Relaxed crystal structures

Sc16OsW15N48 (P1), relaxed in r2SCAN:
{"group": "P1", "cell": {"a": 10.606, "b": 10.737, "c": 11.183, "alpha": 118.78, "beta": 92.27, "gamma": 59.53}, "sites": [["Sc", "1a", 0.0001, 0.4997, 0.4996], ["Sc", "1a", 0.2527, 1.01, 0.2492], ["Sc", "1a", 0.0025, 0.5015, 0.9995], ["Sc", "1a", 0.2509, 1.0106, 0.7501], ["Sc", "1a", 0.0021, 0.9992, 0.499], ["Sc", "1a", 0.2537, 0.5134, 0.2493], ["Sc", "1a", 0.0013, 1.0021, 0.9997], ["Sc", "1a", 0.251, 0.511, 0.7503], ["Sc", "1a", 0.5056, 0.4992, 0.5008], ["Sc", "1a", 0.7515, 1.0112, 0.25], ["Sc", "1a", 0.4992, 0.5018, 1.0003], ["Sc", "1a", 0.7505, 1.0131, 0.7514], ["Sc", "1a", 0.5033, 1.0008, 0.4999], ["Sc", "1a", 0.7481, 0.5152, 0.2535], ["Sc", "1a", 0.5012, 1.0007, 1.0006], ["Sc", "1a", 0.7519, 0.5112, 0.7489], ["Os", "1a", 0.3902, 0.7242, 0.3227], ["W", "1a", 0.1349, 0.2323, 0.0812], ["W", "1a", 0.3854, 0.7283, 0.8311], ["W", "1a", 0.1368, 0.2295, 0.5802], ["W", "1a", 0.3852, 0.229, 0.3314], ["W", "1a", 0.1333, 0.7321, 0.0798], ["W", "1a", 0.3861, 0.2269, 0.8305], ["W", "1a", 0.1357, 0.7272, 0.58], ["W", "1a", 0.8876, 0.7275, 0.3301], ["W", "1a", 0.6348, 0.2315, 0.0813], ["W", "1a", 0.8832, 0.7289, 0.8308], ["W", "1a", 0.6361, 0.2298, 0.5808], ["W", "1a", 0.886, 0.2277, 0.3306], ["W", "1a", 0.6373, 0.7291, 0.0812], ["W", "1a", 0.8854, 0.2291, 0.8302], ["W", "1a", 0.632, 0.7344, 0.5806], ["N", "1a", 0.3421, 0.1396, 0.4165], ["N", "1a", 0.0454, 0.2475, 0.4149], ["N", "1a", 0.2249, 0.9478, 0.4169], ["N", "1a", 0.2934, 0.1368, 0.1664], ["N", "1a", 0.4764, 0.7576, 0.1761], ["N", "1a", 0.091, 0.9501, 0.1669], ["N", "1a", 0.3418, 0.1405, 0.9176], ["N", "1a", 0.0437, 0.2501, 0.9156], ["N", "1a", 0.2236, 0.9534, 0.9226], ["N", "1a", 0.2937, 0.1347, 0.6651], ["N", "1a", 0.4741, 0.76, 0.6733], ["N", "1a", 0.0968, 0.9447, 0.6607], ["N", "1a", 0.3537, 0.6368, 0.4125], ["N", "1a", 0.0469, 0.7479, 0.4141], ["N", "1a", 0.2243, 0.4551, 0.4243], ["N", "1a", 0.2892, 0.6366, 0.1636], ["N", "1a", 0.4742, 0.2608, 0.1739], ["N", "1a", 0.0929, 0.45, 0.1668], ["N", "1a", 0.3407, 0.6409, 0.917], ["N", "1a", 0.043, 0.7505, 0.914], ["N", "1a", 0.2239, 0.4524, 0.921], ["N", "1a", 0.2939, 0.6356, 0.6653], ["N", "1a", 0.4746, 0.2595, 0.6726], ["N", "1a", 0.0928, 0.4478, 0.6657], ["N", "1a", 0.8412, 0.1411, 0.4171], ["N", "1a", 0.543, 0.2501, 0.4165], ["N", "1a", 0.7259, 0.9531, 0.4223], ["N", "1a", 0.7932, 0.1376, 0.1662], ["N", "1a", 0.9708, 0.7609, 0.1709], ["N", "1a", 0.5915, 0.9484, 0.167], ["N", "1a", 0.8419, 0.1408, 0.9166], ["N", "1a", 0.5427, 0.2515, 0.917], ["N", "1a", 0.7225, 0.9544, 0.9239], ["N", "1a", 0.7943, 0.1356, 0.6659], ["N", "1a", 0.9729, 0.7628, 0.6736], ["N", "1a", 0.5909, 0.9524, 0.6696], ["N", "1a", 0.8423, 0.6415, 0.4172], ["N", "1a", 0.5452, 0.754, 0.4208], ["N", "1a", 0.7252, 0.4536, 0.4238], ["N", "1a", 0.7944, 0.6351, 0.1657], ["N", "1a", 0.9734, 0.2619, 0.1732], ["N", "1a", 0.5886, 0.4521, 0.1679], ["N", "1a", 0.8404, 0.6408, 0.9177], ["N", "1a", 0.5426, 0.7502, 0.9172], ["N", "1a", 0.7237, 0.4531, 0.9222], ["N", "1a", 0.7959, 0.6359, 0.666], ["N", "1a", 0.9744, 0.2587, 0.6715], ["N", "1a", 0.5922, 0.4489, 0.667]]}

PdSc16W15N48 (P1), relaxed in r2SCAN:
{"group": "P1", "cell": {"a": 10.75, "b": 10.566, "c": 11.394, "alpha": 118.27, "beta": 88.7, "gamma": 60.06}, "sites": [["Sc", "1a", 0.0001, 0.4997, 0.4996], ["Sc", "1a", 0.232, 0.9989, 0.2543], ["Sc", "1a", -0.009, 0.5026, 0.9965], ["Sc", "1a", 0.2289, 1.0068, 0.7509], ["Sc", "1a", -0.0173, 1.0113, 0.5005], ["Sc", "1a", 0.2398, 0.4977, 0.2505], ["Sc", "1a", -0.0103, 1.0026, 0.9961], ["Sc", "1a", 0.2305, 0.4945, 0.7437], ["Sc", "1a", 0.4874, 0.5053, 0.4831], ["Sc", "1a", 0.7324, 1.0033, 0.2484], ["Sc", "1a", 0.4915, 0.5026, 1.0091], ["Sc", "1a", 0.7428, 0.9996, 0.7487], ["Sc", "1a", 0.4846, 1.0091, 0.4983], ["Sc", "1a", 0.7352, 0.4933, 0.244], ["Sc", "1a", 0.4943, 0.9965, 0.9963], ["Sc", "1a", 0.7264, 0.509, 0.7506], ["Pd", "1a", 0.3736, 0.7126, 0.3143], ["W", "1a", 0.1322, 0.2172, 0.0799], ["W", "1a", 0.3753, 0.7092, 0.8322], ["W", "1a", 0.1278, 0.2109, 0.5792], ["W", "1a", 0.381, 0.2166, 0.3292], ["W", "1a", 0.128, 0.7188, 0.0809], ["W", "1a", 0.3857, 0.2156, 0.8288], ["W", "1a", 0.1356, 0.7241, 0.5788], ["W", "1a", 0.8828, 0.725, 0.3267], ["W", "1a", 0.6313, 0.2113, 0.078], ["W", "1a", 0.8848, 0.7145, 0.8272], ["W", "1a", 0.6259, 0.2269, 0.5788], ["W", "1a", 0.8799, 0.2211, 0.3285], ["W", "1a", 0.6293, 0.7177, 0.0832], ["W", "1a", 0.8769, 0.2279, 0.8322], ["W", "1a", 0.6554, 0.7152, 0.5636], ["N", "1a", 0.3157, 0.1441, 0.4214], ["N", "1a", 0.009, 0.2597, 0.4164], ["N", "1a", 0.1847, 0.9735, 0.422], ["N", "1a", 0.2606, 0.1419, 0.1696], ["N", "1a", 0.453, 0.7586, 0.1723], ["N", "1a", 0.0667, 0.953, 0.1636], ["N", "1a", 0.3203, 0.1367, 0.9157], ["N", "1a", 0.0098, 0.2616, 0.9171], ["N", "1a", 0.2059, 0.9493, 0.907], ["N", "1a", 0.258, 0.1493, 0.6719], ["N", "1a", 0.4449, 0.7766, 0.5744], ["N", "1a", 0.0622, 0.9618, 0.6689], ["N", "1a", 0.3081, 0.626, 0.4131], ["N", "1a", 0.0063, 0.7649, 0.419], ["N", "1a", 0.2047, 0.4509, 0.4125], ["N", "1a", 0.2574, 0.6454, 0.1706], ["N", "1a", 0.4557, 0.2502, 0.1629], ["N", "1a", 0.0661, 0.454, 0.1651], ["N", "1a", 0.3189, 0.6363, 0.9236], ["N", "1a", 0.0143, 0.7551, 0.9151], ["N", "1a", 0.2033, 0.4543, 0.9129], ["N", "1a", 0.2662, 0.6519, 0.6724], ["N", "1a", 0.4526, 0.2559, 0.6611], ["N", "1a", 0.0624, 0.4604, 0.6654], ["N", "1a", 0.8133, 0.1439, 0.4183], ["N", "1a", 0.512, 0.2577, 0.4148], ["N", "1a", 0.702, 0.9572, 0.4172], ["N", "1a", 0.7653, 0.1355, 0.1656], ["N", "1a", 0.9501, 0.7535, 0.166], ["N", "1a", 0.5661, 0.9559, 0.1647], ["N", "1a", 0.8161, 0.1462, 0.9192], ["N", "1a", 0.5109, 0.2597, 0.9186], ["N", "1a", 0.7035, 0.9542, 0.9102], ["N", "1a", 0.7538, 0.1565, 0.6716], ["N", "1a", 0.956, 0.753, 0.6596], ["N", "1a", 0.572, 0.9608, 0.6654], ["N", "1a", 0.8205, 0.638, 0.4159], ["N", "1a", 0.4807, 0.7798, 0.4565], ["N", "1a", 0.7049, 0.4532, 0.4094], ["N", "1a", 0.7577, 0.645, 0.1728], ["N", "1a", 0.9541, 0.2513, 0.1616], ["N", "1a", 0.5717, 0.4486, 0.1662], ["N", "1a", 0.8145, 0.646, 0.9207], ["N", "1a", 0.5079, 0.7583, 0.911], ["N", "1a", 0.6965, 0.4629, 0.9191], ["N", "1a", 0.7579, 0.644, 0.6691], ["N", "1a", 0.9464, 0.2638, 0.6723], ["N", "1a", 0.559, 0.4708, 0.6611]]}

ScWN3 (Cc), no spin, relaxed in r2SCAN:
{"group": "Cc", "cell": {"a": 9.139, "b": 5.375, "c": 5.738, "beta": 124.66}, "sites": [["Sc", "4a", 0, 0.2397, 0], ["W", "4a", 0.2141, 0.2474, 0.6613], ["N", "4a", 0.145, 0.4431, 0.8451], ["N", "4a", 0.2571, 0.0586, 0.3334], ["N", "4a", 0.4581, 0.364, 0.8312]]}

Sc15W16MoN48 (P1), relaxed in r2SCAN:
{"group": "P1", "cell": {"a": 10.724, "b": 10.584, "c": 11.47, "alpha": 119.21, "beta": 89.97, "gamma": 59.61}, "sites": [["Mo", "1a", 0.9994, 0.5088, 0.5137], ["Sc", "1a", 0.248, 0.9948, 0.2497], ["Sc", "1a", 0.0073, 0.4944, 1.0003], ["Sc", "1a", 0.2481, 0.9927, 0.7488], ["Sc", "1a", 0.0075, 0.9953, 0.5001], ["Sc", "1a", 0.2477, 0.4947, 0.25], ["Sc", "1a", 0.0073, 0.9951, 1.0005], ["Sc", "1a", 0.2492, 0.4957, 0.7511], ["Sc", "1a", 0.5061, 0.4949, 0.4996], ["Sc", "1a", 0.7473, 0.9954, 0.2514], ["Sc", "1a", 0.507, 0.4949, 1.0001], ["Sc", "1a", 0.7443, 0.9999, 0.7526], ["Sc", "1a", 0.5086, 0.9934, 0.5], ["Sc", "1a", 0.7483, 0.4935, 0.2491], ["Sc", "1a", 0.506, 0.9954, 1.0012], ["Sc", "1a", 0.7489, 0.4926, 0.7501], ["W", "1a", 0.3966, 0.7086, 0.3301], ["W", "1a", 0.1447, 0.2084, 0.0798], ["W", "1a", 0.3974, 0.7086, 0.8299], ["W", "1a", 0.1465, 0.2079, 0.5784], ["W", "1a", 0.3952, 0.2074, 0.3302], ["W", "1a", 0.1434, 0.71, 0.081], ["W", "1a", 0.3954, 0.209, 0.8301], ["W", "1a", 0.142, 0.7076, 0.5787], ["W", "1a", 0.8986, 0.7072, 0.3303], ["W", "1a", 0.6434, 0.2094, 0.0816], ["W", "1a", 0.8955, 0.711, 0.8316], ["W", "1a", 0.6447, 0.2089, 0.5803], ["W", "1a", 0.8964, 0.2108, 0.3307], ["W", "1a", 0.6451, 0.7083, 0.0806], ["W", "1a", 0.8969, 0.2081, 0.8303], ["W", "1a", 0.6474, 0.7056, 0.5782], ["N", "1a", 0.3366, 0.1328, 0.4199], ["N", "1a", 0.0262, 0.2625, 0.4173], ["N", "1a", 0.2158, 0.9524, 0.4145], ["N", "1a", 0.2792, 0.1363, 0.1698], ["N", "1a", 0.4698, 0.7508, 0.166], ["N", "1a", 0.0805, 0.9531, 0.167], ["N", "1a", 0.3338, 0.1374, 0.9209], ["N", "1a", 0.0297, 0.2502, 0.9155], ["N", "1a", 0.217, 0.9509, 0.9141], ["N", "1a", 0.2776, 0.138, 0.671], ["N", "1a", 0.4719, 0.7497, 0.6649], ["N", "1a", 0.0804, 0.9508, 0.6651], ["N", "1a", 0.3335, 0.6376, 0.4212], ["N", "1a", 0.0312, 0.7501, 0.4154], ["N", "1a", 0.2098, 0.4503, 0.4169], ["N", "1a", 0.2774, 0.6383, 0.1714], ["N", "1a", 0.4686, 0.2523, 0.1682], ["N", "1a", 0.0818, 0.4512, 0.1645], ["N", "1a", 0.3341, 0.6387, 0.9216], ["N", "1a", 0.0285, 0.7516, 0.9173], ["N", "1a", 0.2165, 0.4518, 0.9155], ["N", "1a", 0.2758, 0.6384, 0.6703], ["N", "1a", 0.4705, 0.2503, 0.6663], ["N", "1a", 0.0853, 0.4519, 0.6624], ["N", "1a", 0.8349, 0.1392, 0.4226], ["N", "1a", 0.5271, 0.2514, 0.4163], ["N", "1a", 0.7182, 0.9503, 0.416], ["N", "1a", 0.7765, 0.1394, 0.1729], ["N", "1a", 0.9697, 0.7516, 0.1674], ["N", "1a", 0.5816, 0.9512, 0.1657], ["N", "1a", 0.8336, 0.1388, 0.9224], ["N", "1a", 0.5273, 0.2516, 0.9169], ["N", "1a", 0.7158, 0.9525, 0.9174], ["N", "1a", 0.7771, 0.1399, 0.6727], ["N", "1a", 0.9633, 0.7558, 0.6684], ["N", "1a", 0.5826, 0.9494, 0.6654], ["N", "1a", 0.8396, 0.6322, 0.4213], ["N", "1a", 0.5291, 0.7507, 0.4157], ["N", "1a", 0.7155, 0.4513, 0.4136], ["N", "1a", 0.7773, 0.6386, 0.1728], ["N", "1a", 0.9703, 0.2498, 0.1648], ["N", "1a", 0.5803, 0.4522, 0.1658], ["N", "1a", 0.8349, 0.6377, 0.9218], ["N", "1a", 0.5294, 0.7506, 0.9159], ["N", "1a", 0.7172, 0.4513, 0.9157], ["N", "1a", 0.7825, 0.6305, 0.6691], ["N", "1a", 0.9714, 0.2513, 0.6653], ["N", "1a", 0.5805, 0.4519, 0.6653]]}

Sc15W16MoN48 (P1), relaxed in r2SCANh:
{"group": "P1", "cell": {"a": 10.712, "b": 10.564, "c": 11.471, "alpha": 119.29, "beta": 89.97, "gamma": 59.58}, "sites": [["Mo", "1a", 0.9991, 0.5093, 0.5138], ["Sc", "1a", 0.2478, 0.9951, 0.2497], ["Sc", "1a", 0.0077, 0.4945, 1.0002], ["Sc", "1a", 0.2477, 0.9929, 0.7487], ["Sc", "1a", 0.008, 0.9952, 0.5], ["Sc", "1a", 0.2474, 0.4948, 0.2499], ["Sc", "1a", 0.0076, 0.9953, 1.0005], ["Sc", "1a", 0.249, 0.4956, 0.7509], ["Sc", "1a", 0.5068, 0.4949, 0.4994], ["Sc", "1a", 0.7471, 0.9956, 0.2511], ["Sc", "1a", 0.5076, 0.4948, 0.9999], ["Sc", "1a", 0.7442, 0.9997, 0.7524], ["Sc", "1a", 0.509, 0.9936, 0.4998], ["Sc", "1a", 0.7479, 0.4936, 0.2489], ["Sc", "1a", 0.5063, 0.9955, 1.0012], ["Sc", "1a", 0.7486, 0.4928, 0.7499], ["W", "1a", 0.3968, 0.7088, 0.3304], ["W", "1a", 0.1445, 0.2088, 0.0805], ["W", "1a", 0.3977, 0.7088, 0.8304], ["W", "1a", 0.1461, 0.2081, 0.579], ["W", "1a", 0.3953, 0.2083, 0.3309], ["W", "1a", 0.1433, 0.7102, 0.0815], ["W", "1a", 0.3957, 0.2092, 0.8306], ["W", "1a", 0.142, 0.7075, 0.5793], ["W", "1a", 0.8985, 0.7076, 0.3307], ["W", "1a", 0.6432, 0.2095, 0.0819], ["W", "1a", 0.8959, 0.7112, 0.8322], ["W", "1a", 0.6445, 0.209, 0.5806], ["W", "1a", 0.897, 0.2111, 0.3314], ["W", "1a", 0.6448, 0.7088, 0.081], ["W", "1a", 0.8973, 0.2082, 0.8306], ["W", "1a", 0.647, 0.706, 0.5787], ["N", "1a", 0.3369, 0.1337, 0.4197], ["N", "1a", 0.0265, 0.2608, 0.4171], ["N", "1a", 0.2159, 0.9528, 0.4141], ["N", "1a", 0.2787, 0.137, 0.1696], ["N", "1a", 0.4702, 0.7509, 0.1655], ["N", "1a", 0.0805, 0.9533, 0.1663], ["N", "1a", 0.3339, 0.138, 0.9206], ["N", "1a", 0.0295, 0.2502, 0.9153], ["N", "1a", 0.2171, 0.9514, 0.9138], ["N", "1a", 0.2772, 0.1385, 0.6707], ["N", "1a", 0.4723, 0.75, 0.6647], ["N", "1a", 0.0804, 0.9512, 0.6644], ["N", "1a", 0.3338, 0.6382, 0.4208], ["N", "1a", 0.0307, 0.7502, 0.4152], ["N", "1a", 0.2113, 0.4513, 0.4164], ["N", "1a", 0.277, 0.6387, 0.1711], ["N", "1a", 0.4691, 0.2523, 0.1677], ["N", "1a", 0.0815, 0.4517, 0.1641], ["N", "1a", 0.3344, 0.6391, 0.9212], ["N", "1a", 0.0285, 0.7517, 0.9171], ["N", "1a", 0.2165, 0.4522, 0.915], ["N", "1a", 0.2755, 0.6389, 0.67], ["N", "1a", 0.4709, 0.2503, 0.666], ["N", "1a", 0.0849, 0.4523, 0.6624], ["N", "1a", 0.8352, 0.1396, 0.4221], ["N", "1a", 0.5271, 0.2515, 0.4159], ["N", "1a", 0.718, 0.9511, 0.4154], ["N", "1a", 0.7761, 0.1396, 0.1721], ["N", "1a", 0.9701, 0.7517, 0.167], ["N", "1a", 0.5816, 0.9516, 0.1651], ["N", "1a", 0.8338, 0.1393, 0.9219], ["N", "1a", 0.5272, 0.2517, 0.9166], ["N", "1a", 0.7157, 0.9528, 0.9166], ["N", "1a", 0.7767, 0.1403, 0.6722], ["N", "1a", 0.964, 0.7565, 0.669], ["N", "1a", 0.5822, 0.9501, 0.6649], ["N", "1a", 0.8378, 0.6344, 0.4208], ["N", "1a", 0.5288, 0.7508, 0.4154], ["N", "1a", 0.7156, 0.4518, 0.4131], ["N", "1a", 0.777, 0.6389, 0.1721], ["N", "1a", 0.9706, 0.2499, 0.1648], ["N", "1a", 0.5802, 0.4525, 0.1652], ["N", "1a", 0.8352, 0.6381, 0.9214], ["N", "1a", 0.5293, 0.7506, 0.9156], ["N", "1a", 0.7174, 0.4516, 0.9151], ["N", "1a", 0.7817, 0.6313, 0.6689], ["N", "1a", 0.9717, 0.2513, 0.6651], ["N", "1a", 0.5803, 0.4524, 0.6648]]}

Sc15RuW16N48 (P1), relaxed in r2SCAN:
{"group": "P1", "cell": {"a": 10.714, "b": 10.561, "c": 11.497, "alpha": 119.35, "beta": 90.03, "gamma": 59.66}, "sites": [["Ru", "1a", 0.9927, 0.5222, 0.5255], ["Sc", "1a", 0.251, 0.994, 0.249], ["Sc", "1a", 0.0084, 0.4935, 1.0006], ["Sc", "1a", 0.2475, 0.9888, 0.7462], ["Sc", "1a", 0.0095, 0.994, 0.5017], ["Sc", "1a", 0.2477, 0.4942, 0.2488], ["Sc", "1a", 0.0075, 0.9953, 1.0013], ["Sc", "1a", 0.2497, 0.4949, 0.7521], ["Sc", "1a", 0.5067, 0.4959, 0.4992], ["Sc", "1a", 0.7484, 0.9961, 0.2523], ["Sc", "1a", 0.5081, 0.4946, 1], ["Sc", "1a", 0.7406, 1.0047, 0.7562], ["Sc", "1a", 0.5093, 0.9932, 0.5006], ["Sc", "1a", 0.7478, 0.4926, 0.2494], ["Sc", "1a", 0.5053, 0.9958, 1.0026], ["Sc", "1a", 0.7501, 0.4892, 0.7506], ["W", "1a", 0.3966, 0.7087, 0.3303], ["W", "1a", 0.1451, 0.2077, 0.0796], ["W", "1a", 0.3988, 0.7076, 0.8298], ["W", "1a", 0.1473, 0.2074, 0.5777], ["W", "1a", 0.3974, 0.2056, 0.3295], ["W", "1a", 0.1437, 0.7102, 0.0814], ["W", "1a", 0.3952, 0.2075, 0.8301], ["W", "1a", 0.1405, 0.6971, 0.5746], ["W", "1a", 0.899, 0.7065, 0.3308], ["W", "1a", 0.6433, 0.2092, 0.0833], ["W", "1a", 0.8939, 0.7117, 0.8328], ["W", "1a", 0.6451, 0.2089, 0.5806], ["W", "1a", 0.9, 0.2117, 0.3327], ["W", "1a", 0.6474, 0.706, 0.0803], ["W", "1a", 0.8997, 0.2035, 0.8294], ["W", "1a", 0.6524, 0.702, 0.5781], ["N", "1a", 0.3374, 0.1323, 0.4191], ["N", "1a", 0.0215, 0.2756, 0.4232], ["N", "1a", 0.2141, 0.9556, 0.4142], ["N", "1a", 0.2799, 0.1352, 0.169], ["N", "1a", 0.4706, 0.7507, 0.1654], ["N", "1a", 0.0805, 0.9554, 0.1686], ["N", "1a", 0.3337, 0.1368, 0.9211], ["N", "1a", 0.0311, 0.2486, 0.915], ["N", "1a", 0.2171, 0.9501, 0.9128], ["N", "1a", 0.2776, 0.1395, 0.6712], ["N", "1a", 0.4745, 0.7488, 0.6637], ["N", "1a", 0.0782, 0.9497, 0.665], ["N", "1a", 0.3321, 0.6403, 0.4226], ["N", "1a", 0.0325, 0.7485, 0.4144], ["N", "1a", 0.2102, 0.4487, 0.4149], ["N", "1a", 0.2771, 0.6397, 0.172], ["N", "1a", 0.468, 0.2534, 0.1699], ["N", "1a", 0.0821, 0.4511, 0.1642], ["N", "1a", 0.3341, 0.6392, 0.9219], ["N", "1a", 0.0279, 0.7518, 0.9175], ["N", "1a", 0.2161, 0.4524, 0.9159], ["N", "1a", 0.2731, 0.6373, 0.669], ["N", "1a", 0.4711, 0.2506, 0.6664], ["N", "1a", 0.086, 0.4533, 0.66], ["N", "1a", 0.837, 0.1407, 0.4241], ["N", "1a", 0.5279, 0.2515, 0.4167], ["N", "1a", 0.719, 0.9504, 0.4164], ["N", "1a", 0.7758, 0.1412, 0.1748], ["N", "1a", 0.9703, 0.7519, 0.1677], ["N", "1a", 0.5828, 0.9511, 0.1659], ["N", "1a", 0.8327, 0.1397, 0.9244], ["N", "1a", 0.5254, 0.253, 0.9182], ["N", "1a", 0.714, 0.9542, 0.9203], ["N", "1a", 0.7758, 0.1425, 0.6745], ["N", "1a", 0.9561, 0.761, 0.6726], ["N", "1a", 0.5831, 0.9496, 0.6657], ["N", "1a", 0.8419, 0.6312, 0.422], ["N", "1a", 0.529, 0.7512, 0.415], ["N", "1a", 0.7158, 0.4523, 0.4134], ["N", "1a", 0.778, 0.6382, 0.174], ["N", "1a", 0.9706, 0.2498, 0.1649], ["N", "1a", 0.5789, 0.4537, 0.1669], ["N", "1a", 0.8353, 0.6376, 0.9233], ["N", "1a", 0.5298, 0.7502, 0.9162], ["N", "1a", 0.7178, 0.451, 0.9162], ["N", "1a", 0.7832, 0.6292, 0.6723], ["N", "1a", 0.9732, 0.2509, 0.666], ["N", "1a", 0.5795, 0.4533, 0.6652]]}

AgSc16W15N48 (P1), relaxed in r2SCAN:
{"group": "P1", "cell": {"a": 10.641, "b": 10.605, "c": 11.241, "alpha": 116.91, "beta": 87.97, "gamma": 60.67}, "sites": [["Sc", "1a", 0.0001, 0.4997, 0.4996], ["Sc", "1a", 0.2536, 0.9938, 0.2487], ["Sc", "1a", -0.0022, 0.5004, 0.9975], ["Sc", "1a", 0.2537, 0.9944, 0.7504], ["Sc", "1a", -0.004, 0.999, 0.4978], ["Sc", "1a", 0.2538, 0.4932, 0.2492], ["Sc", "1a", -0.0037, 1.002, 0.9967], ["Sc", "1a", 0.2506, 0.4888, 0.7444], ["Sc", "1a", 0.4964, 0.5023, 0.4971], ["Sc", "1a", 0.7539, 0.9946, 0.2492], ["Sc", "1a", 0.4977, 0.503, 0.9989], ["Sc", "1a", 0.757, 0.9909, 0.7465], ["Sc", "1a", 0.4959, 1.0062, 0.4984], ["Sc", "1a", 0.7512, 0.4921, 0.2476], ["Sc", "1a", 0.4966, 1.0015, 0.9966], ["Sc", "1a", 0.7514, 0.4953, 0.7492], ["Ag", "1a", 0.3892, 0.7105, 0.3116], ["W", "1a", 0.1434, 0.2195, 0.0792], ["W", "1a", 0.3889, 0.7172, 0.8282], ["W", "1a", 0.1428, 0.2103, 0.5773], ["W", "1a", 0.3944, 0.2183, 0.3292], ["W", "1a", 0.1401, 0.7199, 0.0776], ["W", "1a", 0.3953, 0.2192, 0.8284], ["W", "1a", 0.1468, 0.7189, 0.58], ["W", "1a", 0.8911, 0.7214, 0.3294], ["W", "1a", 0.6445, 0.2149, 0.0771], ["W", "1a", 0.8943, 0.7186, 0.8255], ["W", "1a", 0.6441, 0.2199, 0.5788], ["W", "1a", 0.8903, 0.2214, 0.3285], ["W", "1a", 0.6472, 0.7208, 0.0765], ["W", "1a", 0.8911, 0.2229, 0.8298], ["W", "1a", 0.6458, 0.7197, 0.5772], ["N", "1a", 0.3315, 0.1312, 0.4147], ["N", "1a", 0.0226, 0.2527, 0.4186], ["N", "1a", 0.1957, 0.9667, 0.4137], ["N", "1a", 0.2759, 0.136, 0.1654], ["N", "1a", 0.462, 0.7476, 0.1503], ["N", "1a", 0.0805, 0.9429, 0.1682], ["N", "1a", 0.329, 0.1295, 0.9142], ["N", "1a", 0.0243, 0.2522, 0.9199], ["N", "1a", 0.2174, 0.9409, 0.9131], ["N", "1a", 0.2763, 0.1294, 0.6629], ["N", "1a", 0.4643, 0.7448, 0.6558], ["N", "1a", 0.0833, 0.9443, 0.668], ["N", "1a", 0.3251, 0.615, 0.415], ["N", "1a", 0.0215, 0.7529, 0.4207], ["N", "1a", 0.2187, 0.441, 0.4142], ["N", "1a", 0.2751, 0.6288, 0.162], ["N", "1a", 0.4667, 0.243, 0.1618], ["N", "1a", 0.0774, 0.447, 0.1693], ["N", "1a", 0.3275, 0.63, 0.9143], ["N", "1a", 0.0258, 0.7482, 0.918], ["N", "1a", 0.2174, 0.4403, 0.9128], ["N", "1a", 0.2757, 0.6339, 0.6694], ["N", "1a", 0.4647, 0.2437, 0.6643], ["N", "1a", 0.0791, 0.4439, 0.6647], ["N", "1a", 0.8281, 0.13, 0.4151], ["N", "1a", 0.526, 0.2512, 0.4196], ["N", "1a", 0.7169, 0.9432, 0.415], ["N", "1a", 0.7787, 0.1287, 0.1627], ["N", "1a", 0.9632, 0.7426, 0.1629], ["N", "1a", 0.5834, 0.948, 0.1673], ["N", "1a", 0.831, 0.1267, 0.9123], ["N", "1a", 0.526, 0.2504, 0.9185], ["N", "1a", 0.7183, 0.9406, 0.9124], ["N", "1a", 0.7745, 0.1351, 0.6663], ["N", "1a", 0.9641, 0.7415, 0.6629], ["N", "1a", 0.5824, 0.9469, 0.6703], ["N", "1a", 0.8276, 0.6296, 0.4142], ["N", "1a", 0.5315, 0.754, 0.4187], ["N", "1a", 0.7165, 0.4409, 0.413], ["N", "1a", 0.7703, 0.636, 0.1679], ["N", "1a", 0.9655, 0.2414, 0.1636], ["N", "1a", 0.5886, 0.4391, 0.1613], ["N", "1a", 0.8285, 0.6288, 0.9136], ["N", "1a", 0.5243, 0.7502, 0.916], ["N", "1a", 0.7173, 0.4422, 0.9145], ["N", "1a", 0.7739, 0.6327, 0.6653], ["N", "1a", 0.9625, 0.2459, 0.668], ["N", "1a", 0.5799, 0.4473, 0.6687]]}
